Relaxed structures from a DFT study of pyridine adsorbed on amorphous Si3N4 with 4.3 NH2 and 4.3 NH per nm²

They can include metastable forms and reference structures, such as a clean host or a free molecule. Learned potentials proposed many of the starting structures, and made any amorphous part.

A slab (C5H33N47Si31), relaxed in r2SCAN+rVV10 with the first 39 atoms held:
116
Lattice="10.7284 0 0 0.5929 10.8538 0 0 0 30" pbc="T T F"
H 2.188 4.547 6
H 5.754 2.33 6.18
H 10.494 4.26 6.169
H 3.997 7.335 6.398
H 6.981 8.052 6.418
H 3.483 2.948 6.589
H 6.258 10.457 6.727
H 5.228 4.858 6.786
Si 1.007 4.578 6.898
H 1.956 8.568 7.009
H 10.335 1.802 7.178
N 3.734 6.919 7.282
Si 5.192 1.868 7.478
N 3.711 2.662 7.536
N 8.811 6.255 7.483
H 2.967 10.382 7.474
N 5.474 0.144 7.553
H 8.732 0.884 7.606
H 11.187 8.916 7.608
N 0.959 6.191 7.706
Si 7.428 7.49 7.714
N 8.138 0.096 7.828
Si 4.791 5.75 7.882
Si 2.231 7.385 7.867
N 10.335 8.554 8.019
N 1.193 3.546 8.276
Si 10.277 6.88 8.401
N 3.258 10.443 8.433
Si 10.619 2.415 8.501
N 6.178 6.616 8.522
Si 6.696 0.455 8.708
N 6.376 2.136 8.84
Si 2.89 3.427 8.774
Si 9.291 9.658 8.783
Si 8.696 4.95 8.914
N 7.897 8.588 8.904
N 9.094 3.269 8.985
N 3.942 4.813 9.137
N 2.371 7.853 9.543
Si 2.261 0.796 9.615
N 0.54 1.138 9.56
Si 3.484 9.262 9.633
Si 7.498 3.029 9.838
N 9.797 5.968 9.783
N 7.274 4.74 9.89
N 3.081 2.26 9.996
N 4.979 8.632 10.011
Si 6.64 8.915 10.041
Si 6.426 6.201 10.217
N 7.101 10.53 10.34
N 9.648 10.524 10.315
Si 3.924 5.091 10.825
N 3.418 10.561 10.813
Si 10.529 0.269 10.901
Si 1.963 7.062 11.106
N 7.037 7.589 11.099
N 5.012 6.281 11.244
N 2.299 5.337 11.286
Si 10.018 5.748 11.439
N 7.794 2.463 11.459
Si 8.423 10.337 11.505
Si 3.655 2.449 11.621
N 4.64 3.788 11.6
Si 4.71 7.94 11.623
N 0.959 9.678 11.617
N 10.507 4.116 11.797
N 11.104 7.046 11.763
N 3.035 7.985 12.149
N 4.737 1.269 12.249
N 10.497 1.359 12.271
Si 9.44 2.763 12.274
Si 4.375 10.705 12.266
Si 1.426 4.236 12.364
Si 10.626 8.572 12.421
N 8.951 8.862 12.367
Si 6.457 1.773 12.54
H 5.108 4.005 12.477
N 8.704 6.014 12.501
N 2.218 2.701 12.572
Si 7.906 7.51 12.562
N 5.268 9.28 12.592
Si 2.139 9.354 12.84
N 7.387 0.388 12.889
H 8.565 5.324 13.229
Si 1.281 1.388 13.256
N 2.94 10.814 13.33
H 5.67 9.092 13.503
H 7.841 10.664 13.707
N 6.224 2.892 13.822
N 9.083 3.188 13.927
N 0.854 8.793 13.878
N 1.302 4.838 14.001
H 0.918 5.775 14.057
N 7.059 7.6 14.054
H 7.059 3.32 14.205
H 9.859 3.718 14.315
H 8.925 2.385 14.527
H 5.541 2.65 14.524
H 2.181 4.831 14.505
H 6.736 6.746 14.484
H 0.969 8.093 14.598
H 7.413 8.261 14.746
N 0.881 1.67 14.914
H 0.801 2.648 15.167
H 9.899 10.127 15.363
H 1.561 1.228 15.519
N 7.885 9.995 15.819
C 9.082 10.585 15.917
H 5.892 10.069 16.332
C 6.852 10.565 16.445
C 8.698 0.892 16.653
H 9.69 1.326 16.674
C 6.37 0.875 17.194
C 7.618 1.475 17.301
H 5.497 1.298 17.676
H 7.743 2.388 17.872

A slab (C5H33N47Si31), relaxed in r2SCAN+rVV10 with the first 39 atoms held:
116
Lattice="10.7284 0 0 0.5929 10.8538 0 0 0 30" pbc="T T F"
H 2.188 4.547 6
H 5.754 2.33 6.18
H 10.494 4.26 6.169
H 3.997 7.335 6.398
H 6.981 8.052 6.418
H 3.483 2.948 6.589
H 6.258 10.457 6.727
H 5.228 4.858 6.786
Si 1.007 4.578 6.898
H 1.956 8.568 7.009
H 10.335 1.802 7.178
N 3.734 6.919 7.282
Si 5.192 1.868 7.478
N 3.711 2.662 7.536
N 8.811 6.255 7.483
H 2.967 10.382 7.474
N 5.474 0.144 7.553
H 8.732 0.884 7.606
H 11.187 8.916 7.608
N 0.959 6.191 7.706
Si 7.428 7.49 7.714
N 8.138 0.096 7.828
Si 4.791 5.75 7.882
Si 2.231 7.385 7.867
N 10.335 8.554 8.019
N 1.193 3.546 8.276
Si 10.277 6.88 8.401
N 3.258 10.443 8.433
Si 10.619 2.415 8.501
N 6.178 6.616 8.522
Si 6.696 0.455 8.708
N 6.376 2.136 8.84
Si 2.89 3.427 8.774
Si 9.291 9.658 8.783
Si 8.696 4.95 8.914
N 7.897 8.588 8.904
N 9.094 3.269 8.985
N 3.942 4.813 9.137
N 2.371 7.853 9.543
Si 2.258 0.798 9.612
N 0.538 1.132 9.573
Si 3.48 9.266 9.635
Si 7.495 3.031 9.833
N 9.799 5.966 9.786
N 7.275 4.742 9.895
N 3.074 2.267 9.999
N 4.978 8.629 9.995
Si 6.638 8.921 10.04
Si 6.424 6.203 10.215
N 7.12 10.532 10.344
N 9.682 10.477 10.329
Si 3.912 5.106 10.82
N 3.423 10.569 10.8
Si 10.56 0.229 10.934
Si 1.953 7.089 11.102
N 7.036 7.593 11.101
N 5.013 6.285 11.249
N 2.289 5.356 11.276
Si 10.03 5.754 11.446
N 7.779 2.455 11.45
Si 8.441 10.329 11.51
Si 3.649 2.454 11.62
N 4.632 3.799 11.596
Si 4.689 7.948 11.61
N 1.011 9.689 11.738
N 10.513 4.116 11.807
N 11.101 7.062 11.764
N 3.029 7.982 12.137
N 4.73 1.27 12.235
N 10.476 1.368 12.269
Si 9.424 2.775 12.258
Si 4.349 10.712 12.255
Si 1.445 4.264 12.374
N 8.957 8.863 12.387
Si 6.44 1.762 12.531
H 5.085 4.048 12.465
N 8.728 6.03 12.524
Si 7.919 7.515 12.544
Si 10.643 8.584 12.451
N 2.222 2.715 12.585
N 5.246 9.289 12.577
N 7.386 0.388 12.891
Si 2.198 9.287 13.065
Si 1.261 1.408 13.213
H 8.561 5.307 13.215
N 2.341 0.016 13.322
H 5.792 9.144 13.418
H 7.865 10.679 13.72
N 6.198 2.8 13.876
N 8.984 3.219 13.888
N 1.501 4.954 13.971
N 7.03 7.654 14.037
N 0.785 8.758 13.954
H 6.854 3.518 14.141
H 0.932 5.783 14.093
H 3.125 6.623 14.236
H 5.281 2.883 14.283
H 6.399 6.898 14.275
H 8.513 2.478 14.396
H 9.831 3.432 14.406
H 1.27 4.278 14.691
H 0.827 8.084 14.704
N 0.766 1.841 14.828
H 7.618 7.845 14.838
N 3.369 8.589 14.82
C 3.538 7.273 14.998
H 10.7 1.301 15.152
H 1.511 1.725 15.505
H 3.686 10.477 15.524
C 3.852 9.428 15.74
C 4.201 6.754 16.101
H 4.301 5.68 16.199
C 4.54 8.99 16.861
C 4.722 7.626 17.046
H 4.926 9.71 17.57
H 5.258 7.252 17.91

A slab (C5H33N47Si31), relaxed in r2SCAN+rVV10 with the first 39 atoms held:
116
Lattice="10.7284 0 0 0.5929 10.8538 0 0 0 30" pbc="T T F"
H 2.188 4.547 6
H 5.754 2.33 6.18
H 10.494 4.26 6.169
H 3.997 7.335 6.398
H 6.981 8.052 6.418
H 3.483 2.948 6.589
H 6.258 10.457 6.727
H 5.228 4.858 6.786
Si 1.007 4.578 6.898
H 1.956 8.568 7.009
H 10.335 1.802 7.178
N 3.734 6.919 7.282
Si 5.192 1.868 7.478
N 3.711 2.662 7.536
N 8.811 6.255 7.483
H 2.967 10.382 7.474
N 5.474 0.144 7.553
H 8.732 0.884 7.606
H 11.187 8.916 7.608
N 0.959 6.191 7.706
Si 7.428 7.49 7.714
N 8.138 0.096 7.828
Si 4.791 5.75 7.882
Si 2.231 7.385 7.867
N 10.335 8.554 8.019
N 1.193 3.546 8.276
Si 10.277 6.88 8.401
N 3.258 10.443 8.433
Si 10.619 2.415 8.501
N 6.178 6.616 8.522
Si 6.696 0.455 8.708
N 6.376 2.136 8.84
Si 2.89 3.427 8.774
Si 9.291 9.658 8.783
Si 8.696 4.95 8.914
N 7.897 8.588 8.904
N 9.094 3.269 8.985
N 3.942 4.813 9.137
N 2.371 7.853 9.543
Si 2.255 0.795 9.613
N 0.534 1.134 9.561
Si 3.485 9.261 9.633
Si 7.497 3.031 9.835
N 9.805 5.959 9.786
N 7.271 4.739 9.884
N 3.073 2.26 9.995
N 4.981 8.64 10.026
Si 6.645 8.911 10.043
Si 6.428 6.201 10.217
N 7.099 10.528 10.344
N 9.641 10.512 10.32
Si 3.916 5.103 10.821
N 3.41 10.561 10.81
Si 10.518 0.266 10.9
Si 1.958 7.07 11.107
N 7.052 7.584 11.09
N 5.014 6.285 11.244
N 2.29 5.348 11.271
Si 10.027 5.742 11.449
N 7.789 2.465 11.456
Si 8.417 10.334 11.515
Si 3.652 2.45 11.616
N 4.63 3.794 11.592
Si 4.708 7.939 11.632
N 0.951 9.684 11.63
N 10.527 4.114 11.835
N 11.1 7.054 11.769
N 3.034 7.993 12.15
N 4.737 1.269 12.233
N 10.479 1.358 12.269
Si 9.429 2.776 12.275
Si 4.373 10.707 12.254
Si 1.464 4.261 12.396
Si 10.62 8.573 12.435
N 8.938 8.862 12.396
Si 6.448 1.777 12.533
H 5.085 4.034 12.465
N 8.696 5.998 12.492
N 2.224 2.693 12.579
Si 7.899 7.493 12.566
N 5.277 9.283 12.602
Si 2.139 9.362 12.842
N 7.388 0.401 12.895
Si 1.269 1.397 13.219
H 8.628 5.336 13.257
N 2.946 10.826 13.324
H 5.521 9.11 13.568
H 7.803 10.671 13.701
N 6.19 2.851 13.839
N 9 3.186 13.915
N 0.861 8.796 13.891
N 1.598 4.958 13.968
N 7.05 7.497 14.049
H 1.212 5.883 14.094
H 6.896 3.485 14.177
H 5.321 2.853 14.345
H 8.56 2.421 14.418
H 9.843 3.425 14.427
H 6.688 6.644 14.443
H 1.002 8.073 14.584
H 1.352 4.351 14.738
H 7.063 8.264 14.712
N 0.783 1.818 14.832
H 10.678 1.323 15.125
H 1.512 1.629 15.51
H 9.264 8.75 15.493
N 7.613 9.931 15.834
C 8.923 9.684 15.925
H 5.507 0.422 16.205
C 6.572 0.241 16.314
H 10.878 10.312 16.526
C 9.826 10.567 16.501
C 7.396 1.19 16.9
C 8.755 0.918 16.999
H 6.982 2.124 17.257
H 9.431 1.642 17.441

A slab (C5H33N47Si31), relaxed in r2SCAN+rVV10 with the first 39 atoms held:
116
Lattice="10.7284 0 0 0.5929 10.8538 0 0 0 30" pbc="T T F"
H 2.188 4.547 6
H 5.754 2.33 6.18
H 10.494 4.26 6.169
H 3.997 7.335 6.398
H 6.981 8.052 6.418
H 3.483 2.948 6.589
H 6.258 10.457 6.727
H 5.228 4.858 6.786
Si 1.007 4.578 6.898
H 1.956 8.568 7.009
H 10.335 1.802 7.178
N 3.734 6.919 7.282
Si 5.192 1.868 7.478
N 3.711 2.662 7.536
N 8.811 6.255 7.483
H 2.967 10.382 7.474
N 5.474 0.144 7.553
H 8.732 0.884 7.606
H 11.187 8.916 7.608
N 0.959 6.191 7.706
Si 7.428 7.49 7.714
N 8.138 0.096 7.828
Si 4.791 5.75 7.882
Si 2.231 7.385 7.867
N 10.335 8.554 8.019
N 1.193 3.546 8.276
Si 10.277 6.88 8.401
N 3.258 10.443 8.433
Si 10.619 2.415 8.501
N 6.178 6.616 8.522
Si 6.696 0.455 8.708
N 6.376 2.136 8.84
Si 2.89 3.427 8.774
Si 9.291 9.658 8.783
Si 8.696 4.95 8.914
N 7.897 8.588 8.904
N 9.094 3.269 8.985
N 3.942 4.813 9.137
N 2.371 7.853 9.543
Si 2.26 0.799 9.613
N 0.54 1.133 9.572
Si 3.48 9.267 9.634
Si 7.498 3.028 9.835
N 9.796 5.969 9.784
N 7.277 4.741 9.899
N 3.073 2.268 10.002
N 4.977 8.628 9.994
Si 6.637 8.921 10.039
Si 6.422 6.201 10.214
N 7.119 10.532 10.343
N 9.683 10.486 10.328
Si 3.916 5.098 10.823
N 3.429 10.569 10.798
Si 10.567 0.231 10.936
Si 1.953 7.084 11.101
N 7.031 7.592 11.098
N 5.012 6.284 11.248
N 2.294 5.349 11.29
Si 10.024 5.755 11.441
N 7.79 2.449 11.452
Si 8.442 10.335 11.507
Si 3.653 2.455 11.624
N 4.639 3.795 11.595
Si 4.69 7.947 11.606
N 1.01 9.677 11.721
N 10.503 4.117 11.789
N 11.1 7.057 11.762
N 3.029 7.973 12.139
N 4.732 1.268 12.245
N 10.499 1.363 12.277
Si 9.441 2.758 12.261
Si 4.347 10.71 12.26
Si 1.421 4.249 12.363
Si 10.637 8.583 12.439
N 8.953 8.863 12.378
Si 6.447 1.764 12.531
H 5.114 4.011 12.466
N 8.733 6.037 12.529
Si 7.914 7.518 12.539
N 2.227 2.727 12.592
N 5.245 9.284 12.579
N 7.393 0.388 12.898
Si 2.19 9.281 13.05
H 8.491 5.293 13.171
Si 1.293 1.412 13.256
N 2.927 10.851 13.312
H 5.775 9.138 13.43
H 7.851 10.659 13.711
N 6.203 2.881 13.816
N 9.04 3.219 13.901
N 0.772 8.764 13.942
N 1.278 4.848 14.002
N 7.02 7.642 14.033
H 0.945 5.803 14.08
H 3.401 6.685 14.139
H 7.009 3.349 14.208
H 6.377 6.884 14.233
H 9.824 3.724 14.304
H 8.831 2.429 14.5
H 5.467 2.68 14.476
H 2.115 4.744 14.563
H 0.803 8.1 14.702
H 7.618 7.766 14.84
N 3.314 8.608 14.833
N 0.98 1.773 14.917
C 3.626 7.318 14.991
H 0.757 2.739 15.115
H 0.316 1.165 15.38
H 3.29 10.494 15.629
C 3.566 9.463 15.828
C 4.213 6.831 16.149
H 4.453 5.778 16.229
C 4.16 9.056 17.015
C 4.492 7.719 17.179
H 4.356 9.784 17.791
H 4.961 7.374 18.093

A slab (C5H33N47Si31), relaxed in r2SCAN+rVV10 with the first 39 atoms held:
116
Lattice="10.7284 0 0 0.5929 10.8538 0 0 0 30" pbc="T T F"
H 2.188 4.547 6
H 5.754 2.33 6.18
H 10.494 4.26 6.169
H 3.997 7.335 6.398
H 6.981 8.052 6.418
H 3.483 2.948 6.589
H 6.258 10.457 6.727
H 5.228 4.858 6.786
Si 1.007 4.578 6.898
H 1.956 8.568 7.009
H 10.335 1.802 7.178
N 3.734 6.919 7.282
Si 5.192 1.868 7.478
N 3.711 2.662 7.536
N 8.811 6.255 7.483
H 2.967 10.382 7.474
N 5.474 0.144 7.553
H 8.732 0.884 7.606
H 11.187 8.916 7.608
N 0.959 6.191 7.706
Si 7.428 7.49 7.714
N 8.138 0.096 7.828
Si 4.791 5.75 7.882
Si 2.231 7.385 7.867
N 10.335 8.554 8.019
N 1.193 3.546 8.276
Si 10.277 6.88 8.401
N 3.258 10.443 8.433
Si 10.619 2.415 8.501
N 6.178 6.616 8.522
Si 6.696 0.455 8.708
N 6.376 2.136 8.84
Si 2.89 3.427 8.774
Si 9.291 9.658 8.783
Si 8.696 4.95 8.914
N 7.897 8.588 8.904
N 9.094 3.269 8.985
N 3.942 4.813 9.137
N 2.371 7.853 9.543
Si 2.263 0.795 9.617
N 0.541 1.138 9.56
Si 3.486 9.26 9.629
Si 7.496 3.029 9.839
N 9.799 5.965 9.786
N 7.275 4.741 9.895
N 3.075 2.262 10
N 4.98 8.625 9.998
Si 6.638 8.918 10.039
Si 6.423 6.2 10.217
N 7.102 10.53 10.343
N 9.646 10.526 10.311
Si 3.92 5.094 10.824
N 3.427 10.558 10.809
Si 10.526 0.27 10.895
Si 1.967 7.065 11.1
N 7.029 7.592 11.104
N 5.012 6.282 11.249
N 2.295 5.342 11.271
Si 10.037 5.742 11.445
N 7.787 2.456 11.458
Si 8.427 10.339 11.506
Si 3.657 2.447 11.624
N 4.637 3.79 11.596
Si 4.707 7.943 11.615
N 0.967 9.682 11.603
N 10.524 4.105 11.801
N 0.386 7.049 11.759
N 3.036 7.994 12.137
N 4.743 1.266 12.241
N 10.483 1.356 12.269
Si 9.432 2.773 12.27
Si 4.381 10.705 12.264
Si 1.452 4.256 12.383
Si 10.642 8.574 12.413
N 8.969 8.861 12.355
Si 6.453 1.772 12.547
H 5.112 4.007 12.466
N 8.738 6.029 12.519
Si 7.927 7.513 12.541
N 2.228 2.701 12.59
N 5.254 9.273 12.596
Si 2.147 9.371 12.829
N 7.384 0.382 12.897
Si 1.269 1.4 13.228
H 8.565 5.313 13.218
N 2.944 10.833 13.316
H 5.814 9.13 13.431
H 7.862 10.665 13.722
N 6.193 2.861 13.834
N 9.013 3.222 13.895
N 0.863 8.813 13.87
N 1.518 4.968 13.955
N 7.058 7.676 14.032
H 1.021 5.84 14.076
H 6.885 3.499 14.192
H 6.353 6.978 14.24
H 8.536 2.497 14.42
H 9.858 3.449 14.41
H 5.412 2.744 14.458
H 4.122 4.811 14.553
H 0.964 8.144 14.619
H 1.322 4.337 14.723
H 3.188 7.065 14.654
N 0.785 1.824 14.837
H 7.654 7.767 14.845
H 10.725 1.284 15.172
C 4.513 5.513 15.283
C 3.967 6.791 15.353
H 1.539 1.712 15.504
N 5.504 5.086 16.073
C 4.467 7.676 16.297
H 4.079 8.686 16.367
C 5.967 5.947 16.983
C 5.486 7.241 17.136
H 6.768 5.58 17.619
H 5.908 7.892 17.892

A slab (C5H33N47Si31), relaxed in r2SCAN+rVV10 with the first 39 atoms held:
116
Lattice="10.7284 0 0 0.5929 10.8538 0 0 0 30" pbc="T T F"
H 2.188 4.547 6
H 5.754 2.33 6.18
H 10.494 4.26 6.169
H 3.997 7.335 6.398
H 6.981 8.052 6.418
H 3.483 2.948 6.589
H 6.258 10.457 6.727
H 5.228 4.858 6.786
Si 1.007 4.578 6.898
H 1.956 8.568 7.009
H 10.335 1.802 7.178
N 3.734 6.919 7.282
Si 5.192 1.868 7.478
N 3.711 2.662 7.536
N 8.811 6.255 7.483
H 2.967 10.382 7.474
N 5.474 0.144 7.553
H 8.732 0.884 7.606
H 11.187 8.916 7.608
N 0.959 6.191 7.706
Si 7.428 7.49 7.714
N 8.138 0.096 7.828
Si 4.791 5.75 7.882
Si 2.231 7.385 7.867
N 10.335 8.554 8.019
N 1.193 3.546 8.276
Si 10.277 6.88 8.401
N 3.258 10.443 8.433
Si 10.619 2.415 8.501
N 6.178 6.616 8.522
Si 6.696 0.455 8.708
N 6.376 2.136 8.84
Si 2.89 3.427 8.774
Si 9.291 9.658 8.783
Si 8.696 4.95 8.914
N 7.897 8.588 8.904
N 9.094 3.269 8.985
N 3.942 4.813 9.137
N 2.371 7.853 9.543
Si 2.262 0.795 9.615
N 0.54 1.139 9.563
Si 3.484 9.261 9.631
Si 7.496 3.03 9.837
N 9.803 5.958 9.788
N 7.273 4.741 9.892
N 3.08 2.26 9.995
N 4.979 8.625 10
Si 6.637 8.917 10.039
Si 6.424 6.2 10.216
N 7.101 10.531 10.344
N 9.645 10.522 10.313
Si 3.918 5.099 10.823
N 3.426 10.561 10.808
Si 10.525 0.266 10.897
Si 1.961 7.071 11.099
N 7.036 7.591 11.098
N 2.293 5.348 11.271
N 5.014 6.282 11.25
N 7.784 2.461 11.459
Si 10.04 5.744 11.452
Si 8.426 10.338 11.508
Si 3.652 2.445 11.619
N 4.63 3.791 11.598
Si 4.698 7.944 11.616
N 0.966 9.685 11.615
N 10.528 4.112 11.837
N 11.108 7.058 11.755
N 3.032 7.994 12.134
N 4.738 1.267 12.242
N 10.474 1.354 12.271
Si 9.431 2.774 12.275
Si 4.375 10.703 12.264
Si 1.468 4.261 12.393
Si 10.64 8.577 12.428
N 8.962 8.866 12.371
Si 6.446 1.772 12.539
H 5.084 4.026 12.473
N 8.726 6.025 12.513
Si 7.922 7.513 12.54
N 2.218 2.688 12.572
N 5.257 9.276 12.591
Si 2.143 9.359 12.844
N 7.386 0.391 12.897
Si 1.266 1.395 13.218
H 8.586 5.33 13.237
N 2.941 10.829 13.321
H 5.776 9.122 13.449
H 7.849 10.667 13.715
N 6.191 2.846 13.848
N 8.994 3.194 13.91
N 0.86 8.805 13.882
N 1.626 4.966 13.954
N 7.044 7.661 14.031
H 1.471 5.957 14.075
H 6.896 3.48 14.188
H 6.359 6.951 14.259
H 8.55 2.428 14.407
H 5.34 2.806 14.384
H 9.841 3.414 14.425
H 1.038 8.102 14.588
H 1.293 4.433 14.745
N 0.783 1.837 14.828
H 7.629 7.809 14.843
H 10.753 1.265 15.181
H 3.621 5.505 15.197
H 1.551 1.765 15.485
N 3.22 7.482 15.567
C 3.968 6.387 15.732
H 3.005 9.481 15.996
C 3.619 8.602 16.172
C 5.11 6.359 16.523
H 5.675 5.439 16.631
C 4.753 8.675 16.974
C 5.508 7.526 17.161
H 5.029 9.612 17.442
H 6.394 7.543 17.786
